Relaxed surfaces of Mg8Mo16TeO55 (P1)

Miller indices refer to the conventional cell with roughly a = 9.9 Å, b = 11.5 Å, c = 15.5 Å, alpha = 90.0°, beta = 109.8°, gamma = 54.7°. A slab's termination, or an adsorbate's site, needn't be the most stable one. Unless it was free, the lattice is the bulk crystal's, which may come from another functional.

A (001) slab (8 Mg, 16 Mo, 55 O and 1 Te atoms), relaxed in r2SCAN with the first 32 atoms held:
80
Lattice="9.9243 0 0 -3.3636 9.3842 0 0 0 26.6172" pbc="T T F"
Mo 3.664 1.706 11.425
Mo 6.939 6.322 11.387
Mo 3.964 8.511 11.534
Mo 0.717 3.904 11.597
O 5.428 7.346 11.778
O 2.233 2.815 11.892
O 5.132 2.408 12
Mg 7.164 2.72 12.041
O -0.736 3.054 11.995
O -1.6 7.137 12.023
O 2.474 7.766 12.003
Mg 0.43 7.484 12.079
O 3.506 0.13 12.163
O 6.847 4.755 12.155
O 7.508 0.688 12.38
O 0.735 5.466 12.461
O 7.124 2.762 14.135
O 0.39 7.596 14.198
O 4.357 8.075 14.398
O 5.454 0.488 14.456
Mg 7.497 0.746 14.498
O 1.017 3.545 14.5
O -0.402 1.152 14.554
O -1.365 5.177 14.606
Mg 0.65 5.568 14.588
O 2.683 5.851 14.602
O 2.572 1.074 14.719
O 5.516 5.3 14.678
Mo 7.104 4.316 15.003
Mo 0.597 9.191 14.994
Mo 0.992 1.952 15.207
Mo 4.169 6.51 15.172
O 6.807 8.032 7.441
O 1.877 0.973 7.476
O 3.497 3.379 7.488
O 5.184 5.659 7.484
O 5.881 1.748 7.613
O 7.543 4.015 7.564
O -0.72 6.427 7.608
O 0.876 8.738 7.614
Mg 7.182 6.041 7.725
Mg 3.859 1.38 7.756
O 8.836 1.363 7.786
O 2.235 6.12 7.87
Mo 0.422 0.249 8.129
Mo 7.357 2.423 8.248
Mo 3.728 4.974 8.173
Mo 0.716 7.141 8.293
O 3.772 1.479 9.719
O 7.141 6.088 9.69
O 0.625 0.083 9.813
O 0.652 4.243 9.934
O 3.979 4.802 9.852
O 3.844 8.844 9.873
O 7.218 2.591 9.967
O 0.508 7.314 10.005
Te -2.652 7.9 16.225
O 7.37 0.866 16.56
O 7.167 3.944 16.659
O 0.577 5.699 16.712
O 0.792 8.934 16.66
O 3.857 3.32 16.753
O 0.808 2.12 16.919
O 4.028 6.718 16.884
Mo 7.173 1.024 18.275
Mo 4.147 3.167 18.426
Mo 0.512 5.757 18.445
O 5.66 2.042 18.721
Mo -2.465 7.855 18.709
Mg 0.712 2.122 18.877
Mg 4.002 6.774 18.851
O 8.614 1.737 18.952
O 3.661 8.81 18.953
O 0.356 4.135 19.06
O 4.377 4.775 19.084
O 2.003 6.415 19.06
O -0.933 6.791 19.064
O 2.709 2.478 19.151
O 1.061 0.116 19.255
O 5.984 7.154 19.304

A (001) slab (8 Mg, 16 Mo, 55 O and 1 Te atoms), relaxed in r2SCAN with the first 32 atoms held:
80
Lattice="9.9243 0 0 -3.3636 9.3842 0 0 0 26.6665" pbc="T T F"
Mo 7.154 1.017 11.388
Mo 0.516 5.767 11.506
Mo 4.153 3.17 11.602
O 5.647 2.037 11.825
Mo -2.418 7.902 11.792
O 3.571 8.804 12.011
O 8.582 1.681 12.146
Mg 0.665 2.174 12.104
O 0.216 4.158 12.063
O 4.501 4.8 12.073
Mg 4.001 6.796 12.078
O -0.86 6.874 12.092
O 1.178 0.178 12.173
O 2.02 6.309 12.213
O 2.689 2.607 12.463
O 6 7.269 12.482
O 0.608 2.159 14.223
O 3.897 6.838 14.205
O 4.65 2.993 14.469
O -2.049 7.718 14.497
O 3.044 0.537 14.606
Mg 2.635 2.561 14.57
Mg 5.87 7.275 14.617
O 5.442 9.292 14.631
O 2.196 4.569 14.667
O 6.297 5.259 14.661
O 7.574 2.63 14.842
O 0.893 7.267 14.762
Mo 9.098 1.551 15.095
Mo 2.45 6.235 15.06
Mo -0.573 8.328 15.22
Mo 6.064 3.654 15.257
O 7.089 2.802 7.348
O 5.484 0.477 7.394
O 0.361 7.642 7.508
O -0.422 1.262 7.626
O -1.323 5.187 7.552
O 2.681 5.961 7.628
O 4.418 8.155 7.584
Mg 7.476 0.821 7.712
O 1.078 3.62 7.693
O 2.562 1.072 7.784
O 5.545 5.353 7.75
Mg 0.651 5.638 7.815
Mo 7.149 4.37 8.117
Mo 0.653 9.26 8.13
Mo 1.009 1.996 8.311
Mo 4.186 6.556 8.26
Te -2.649 7.883 9.321
O 7.406 0.914 9.682
O 7.291 4.088 9.792
O 0.64 5.76 9.785
O 0.944 9.153 9.806
O 3.772 3.211 9.95
O 0.833 2.09 10.038
O 4.027 6.686 9.985
O 2.471 2.557 16.648
O 2.782 6.301 16.724
O 5.714 7.288 16.677
O 5.632 0.283 16.832
O -0.457 1.546 16.753
O -1.059 4.952 16.8
O -0.809 8.402 16.926
O 5.761 3.711 16.954
Mo 2.23 2.67 18.361
Mo 5.513 7.384 18.396
Mo 5.856 0.131 18.516
Mo -0.803 4.806 18.481
O 0.748 3.744 18.789
Mg 5.687 3.744 18.917
Mg -0.932 8.424 18.893
O 4.049 8.465 18.853
O 2.062 1.067 19.023
O 5.334 5.776 19.047
O 3.664 3.373 19.059
O -0.603 6.417 19.136
O 6.971 8.061 19.067
O 6.027 1.741 19.182
O 7.683 4.099 19.188
O 1.052 8.788 19.198
